Relaxed crystal structures

Ba2Au3Zn (Fmmm), relaxed in r2SCAN:
{"group": "Fmmm", "cell": {"a": 8.735, "b": 9.467, "c": 16.367}, "sites": [["Ba", "8f", 0.25, 0.25, 0.25], ["Ba", "8g", 0.2431, 0, 0], ["Au", "8i", 0, 0, 0.1742], ["Au", "16m", 0, 0.2374, 0.413], ["Zn", "8i", 0, 0, 0.3337]]}

BaMoO3 (Pm-3m), relaxed in r2SCAN:
{"group": "Pm-3m", "cell": {"a": 4.054}, "sites": [["Ba", "1b", 0.5, 0.5, 0.5], ["Mo", "1a", 0, 0, 0], ["O", "3d", 0.5, 0, 0]]}

Ba2TiMoO6 (Fm-3m), relaxed in r2SCAN:
{"group": "Fm-3m", "cell": {"a": 8.047}, "sites": [["Ba", "8c", 0.25, 0.25, 0.25], ["Ti", "4a", 0, 0, 0], ["Mo", "4b", 0.5, 0.5, 0.5], ["O", "24e", 0.2488, 0, 0]]}

Ba2VMoO6 (Fm-3m), relaxed in r2SCAN:
{"group": "Fm-3m", "cell": {"a": 8.031}, "sites": [["Ba", "8c", 0.25, 0.25, 0.25], ["V", "4a", 0, 0, 0], ["Mo", "4b", 0.5, 0.5, 0.5], ["O", "24e", 0.255, 0, 0]]}

Ba2RuO4 (I4/mmm), relaxed in r2SCAN:
{"group": "I4/mmm", "cell": {"a": 4.002, "c": 13.385}, "sites": [["Ba", "4e", 0, 0, 0.3549], ["Ru", "2a", 0, 0, 0], ["O", "4c", 0, 0.5, 0], ["O", "4e", 0, 0, 0.1531]]}

Ba2SnSbO6 (Fm-3m), relaxed in r2SCAN:
{"group": "Fm-3m", "cell": {"a": 8.378}, "sites": [["Ba", "8c", 0.25, 0.25, 0.25], ["Sn", "4a", 0, 0, 0], ["Sb", "4b", 0.5, 0.5, 0.5], ["O", "24e", 0.2519, 0, 0]]}

Ba4PbBi3O12 (R-3), relaxed in r2SCAN:
{"group": "R-3", "cell": {"a": 6.159, "c": 29.929}, "sites": [["Ba", "6c", 0, 0, 0.1239], ["Ba", "6c", 0, 0, 0.374], ["Pb", "3a", 0, 0, 0], ["Bi", "3b", 0, 0, 0.5], ["Bi", "6c", 0, 0, 0.2503], ["O", "18f", 0.3376, 0.2187, 0.0414], ["O", "18f", 0.34, 0.223, 0.5431]]}

Ba4Bi3SnO12 (R-3), relaxed in r2SCAN:
{"group": "R-3", "cell": {"a": 6.105, "c": 29.726}, "sites": [["Ba", "6c", 0, 0, 0.1233], ["Ba", "6c", 0, 0, 0.3741], ["Sn", "3a", 0, 0, 0], ["Bi", "3b", 0, 0, 0.5], ["Bi", "6c", 0, 0, 0.2521], ["O", "18f", 0.3189, 0.2037, 0.0399], ["O", "18f", 0.325, 0.2081, 0.5413]]}

KBa5Bi6O18 (P3), relaxed in r2SCAN:
{"group": "P3", "cell": {"a": 6.142, "c": 14.957}, "sites": [["K", "1a", 0, 0, 0.2488], ["Ba", "1a", 0, 0, 0.7508], ["Ba", "1c", "2/3", "1/3", 0.5815], ["Ba", "1c", "2/3", "1/3", 0.089], ["Ba", "1b", "1/3", "2/3", 0.9201], ["Ba", "1b", "1/3", "2/3", 0.4134], ["Bi", "1a", 0, 0, 0.0013], ["Bi", "1c", "2/3", "1/3", 0.3333], ["Bi", "1b", "1/3", "2/3", 0.6659], ["Bi", "1a", 0, 0, 0.4975], ["Bi", "1c", "2/3", "1/3", 0.834], ["Bi", "1b", "1/3", "2/3", 0.1698], ["O", "3d", 0.2177, 0.3318, 0.076], ["O", "3d", 0.7905, 0.6802, 0.9163], ["O", "3d", 0.8706, 0.6496, 0.4221], ["O", "3d", 0.4638, 0.0085, 0.2546], ["O", "3d", 0.5437, 0.9908, 0.7461], ["O", "3d", 0.1263, 0.3397, 0.5841]]}

Ba4PbBi2SbO12 (R-3), relaxed in r2SCAN:
{"group": "R-3", "cell": {"a": 6.116, "c": 29.625}, "sites": [["Ba", "6c", 0, 0, 0.1247], ["Ba", "6c", 0, 0, 0.3758], ["Pb", "3a", 0, 0, 0], ["Sb", "3b", 0, 0, 0.5], ["Bi", "6c", 0, 0, 0.2493], ["O", "18f", 0.3297, 0.2135, 0.0424], ["O", "18f", 0.3055, 0.2, 0.5387]]}

Ba4PbBi2SnO12 (R-3), relaxed in r2SCAN:
{"group": "R-3", "cell": {"a": 6.077, "c": 29.619}, "sites": [["Ba", "6c", 0, 0, 0.1251], ["Ba", "6c", 0, 0, 0.3755], ["Pb", "3a", 0, 0, 0], ["Sn", "3b", 0, 0, 0.5], ["Bi", "6c", 0, 0, 0.2483], ["O", "18f", 0.3341, 0.2093, 0.0425], ["O", "18f", 0.3222, 0.2001, 0.5398]]}

Ba4PbBi2HfO12 (R-3), relaxed in r2SCAN:
{"group": "R-3", "cell": {"a": 6.089, "c": 29.679}, "sites": [["Ba", "6c", 0, 0, 0.1242], ["Ba", "6c", 0, 0, 0.374], ["Pb", "3a", 0, 0, 0], ["Hf", "3b", 0, 0, 0.5], ["Bi", "6c", 0, 0, 0.248], ["O", "18f", 0.3349, 0.2124, 0.0424], ["O", "18f", 0.3226, 0.2037, 0.5396]]}

Ba4PbBi2SnO12 (P4/m), relaxed in r2SCAN:
{"group": "P4/m", "cell": {"a": 6.033, "c": 8.649}, "sites": [["Ba", "4i", 0, 0.5, 0.2611], ["Bi", "1a", 0, 0, 0], ["Bi", "1c", 0.5, 0.5, 0], ["Pb", "1b", 0, 0, 0.5], ["Sn", "1d", 0.5, 0.5, 0.5], ["O", "2g", 0, 0, 0.2491], ["O", "2h", 0.5, 0.5, 0.2647], ["O", "4j", 0.2937, 0.1855, 0], ["O", "4k", 0.231, 0.2784, 0.5]]}

Ba4PbBi2SnO12 (R3), relaxed in r2SCAN:
{"group": "R3", "cell": {"a": 6.074, "c": 29.62}, "sites": [["Ba", "3a", 0, 0, 0.123], ["Ba", "3a", 0, 0, 0.3744], ["Ba", "3a", 0, 0, 0.6266], ["Ba", "3a", 0, 0, 0.8756], ["Sn", "3a", 0, 0, 0.0005], ["Bi", "3a", 0, 0, 0.252], ["Bi", "3a", 0, 0, 0.4991], ["Pb", "3a", 0, 0, 0.7477], ["O", "9b", 0.3227, 0.2036, 0.0407], ["O", "9b", 0.6808, 0.7965, 0.9608], ["O", "9b", 0.3261, 0.206, 0.5399], ["O", "9b", 0.6691, 0.7928, 0.4576]]}
